Relaxed structures: CsRbSn2O3

In CsRbSn2O3, one O atom in 12 was replaced by N, P or S. All runs used one cell of 28 atoms, in which the atoms and the lattice relaxed.

N substituting for O in CsRbSn2O3 (R-3m), 1 in 12, spin-polarized, relaxed in r2SCAN:
{"group": "C2/m", "cell": {"a": 12.964, "b": 12.301, "c": 8.947, "beta": 93.33}, "sites": [["Cs", "4h", 0, 0.2513, 0.5], ["Cs", "4i", 0.2485, 0, 0.9983], ["N", "2b", 0, 0.5, 0], ["O", "2a", 0, 0, 0], ["O", "4f", 0.25, 0.25, 0.5], ["O", "8j", 0.1248, 0.1251, 0.2497], ["O", "8j", 0.1283, 0.3758, 0.26], ["Rb", "4g", 0, 0.2483, 0], ["Rb", "4i", 0.2499, 0, 0.4996], ["Sn", "4i", 0.02, 0, 0.2301], ["Sn", "4i", 0.0242, 0.5, 0.2262], ["Sn", "8j", 0.2306, 0.2494, 0.2712]]}

N substituting for O in CsRbSn2O3 (R-3m), 1 in 12, spin-polarized, relaxed in PBEsol:
{"group": "C2/m", "cell": {"a": 12.749, "b": 12.297, "c": 8.868, "beta": 92.15}, "sites": [["Cs", "4h", 0, 0.2512, 0.5], ["Cs", "4i", 0.2494, 0, 0.9985], ["N", "2b", 0, 0.5, 0], ["O", "2a", 0, 0, 0], ["O", "4f", 0.25, 0.25, 0.5], ["O", "8j", 0.1249, 0.1251, 0.2495], ["O", "8j", 0.1282, 0.3758, 0.2603], ["Rb", "4g", 0, 0.2494, 0], ["Rb", "4i", 0.2482, 0.5, 0.5006], ["Sn", "4i", 0.0181, 0, 0.2318], ["Sn", "4i", 0.0216, 0.5, 0.2261], ["Sn", "8j", 0.2323, 0.2495, 0.2692]]}

P substituting for O in CsRbSn2O3 (R-3m), 1 in 12, spin-polarized, relaxed in r2SCAN:
{"group": "C2/m", "cell": {"a": 13.303, "b": 12.429, "c": 9.034, "beta": 91.37}, "sites": [["Cs", "4h", 0, 0.2429, 0.5], ["Cs", "4i", 0.241, 0, 0.9849], ["O", "2a", 0, 0, 0], ["O", "4f", 0.25, 0.25, 0.5], ["O", "8j", 0.125, 0.1258, 0.2479], ["O", "8j", 0.1344, 0.3777, 0.2867], ["P", "2b", 0, 0.5, 0], ["Rb", "4g", 0, 0.2372, 0], ["Rb", "4i", 0.2447, 0, 0.4905], ["Sn", "4i", 0.0239, 0, 0.2298], ["Sn", "4i", 0.0339, 0.5, 0.2711], ["Sn", "8j", 0.2296, 0.2498, 0.2749]]}

P substituting for O in CsRbSn2O3 (R-3m), 1 in 12, spin-polarized, relaxed in PBEsol:
{"group": "C2/m", "cell": {"a": 13.125, "b": 12.424, "c": 8.912, "beta": 90.14}, "sites": [["Cs", "4h", 0, 0.2568, 0.5], ["Cs", "4i", 0.2413, 0.5, 0.0178], ["O", "2b", 0, 0.5, 0], ["O", "4f", 0.25, 0.25, 0.5], ["O", "8j", 0.1253, 0.3738, 0.7534], ["O", "8j", 0.1358, 0.1216, 0.7137], ["P", "2a", 0, 0, 0], ["Rb", "4g", 0, 0.2622, 0], ["Rb", "4i", 0.2455, 0.5, 0.5098], ["Sn", "4i", 0.0227, 0.5, 0.7677], ["Sn", "4i", 0.0325, 0, 0.7256], ["Sn", "8j", 0.2319, 0.2504, 0.7282]]}

S substituting for O in CsRbSn2O3 (R-3m), 1 in 12, relaxed in r2SCAN:
{"group": "C2/m", "cell": {"a": 13.109, "b": 12.342, "c": 9.135, "beta": 92.56}, "sites": [["Cs", "4h", 0, 0.2411, 0.5], ["Cs", "4i", 0.2437, 0, 0.9896], ["O", "2a", 0, 0, 0], ["O", "4f", 0.25, 0.25, 0.5], ["O", "8j", 0.1254, 0.1255, 0.2475], ["O", "8j", 0.1283, 0.3763, 0.2779], ["Rb", "4g", 0, 0.2419, 0], ["Rb", "4i", 0.2444, 0, 0.4935], ["S", "2b", 0, 0.5, 0], ["Sn", "4i", 0.0222, 0, 0.2271], ["Sn", "4i", 0.0258, 0.5, 0.2745], ["Sn", "8j", 0.2297, 0.2509, 0.2759]]}

S substituting for O in CsRbSn2O3 (R-3m), 1 in 12, relaxed in PBEsol:
{"group": "C2/m", "cell": {"a": 12.907, "b": 12.333, "c": 9.024, "beta": 91.03}, "sites": [["Cs", "4h", 0, 0.2417, 0.5], ["Cs", "4i", 0.2436, 0, 0.9864], ["O", "2a", 0, 0, 0], ["O", "4f", 0.25, 0.25, 0.5], ["O", "8j", 0.1257, 0.1257, 0.2466], ["O", "8j", 0.1298, 0.3768, 0.2766], ["Rb", "4g", 0, 0.2425, 0], ["Rb", "4i", 0.2443, 0, 0.4937], ["S", "2b", 0, 0.5, 0], ["Sn", "4i", 0.0208, 0, 0.2295], ["Sn", "4i", 0.0247, 0.5, 0.2771], ["Sn", "8j", 0.2324, 0.2505, 0.2731]]}
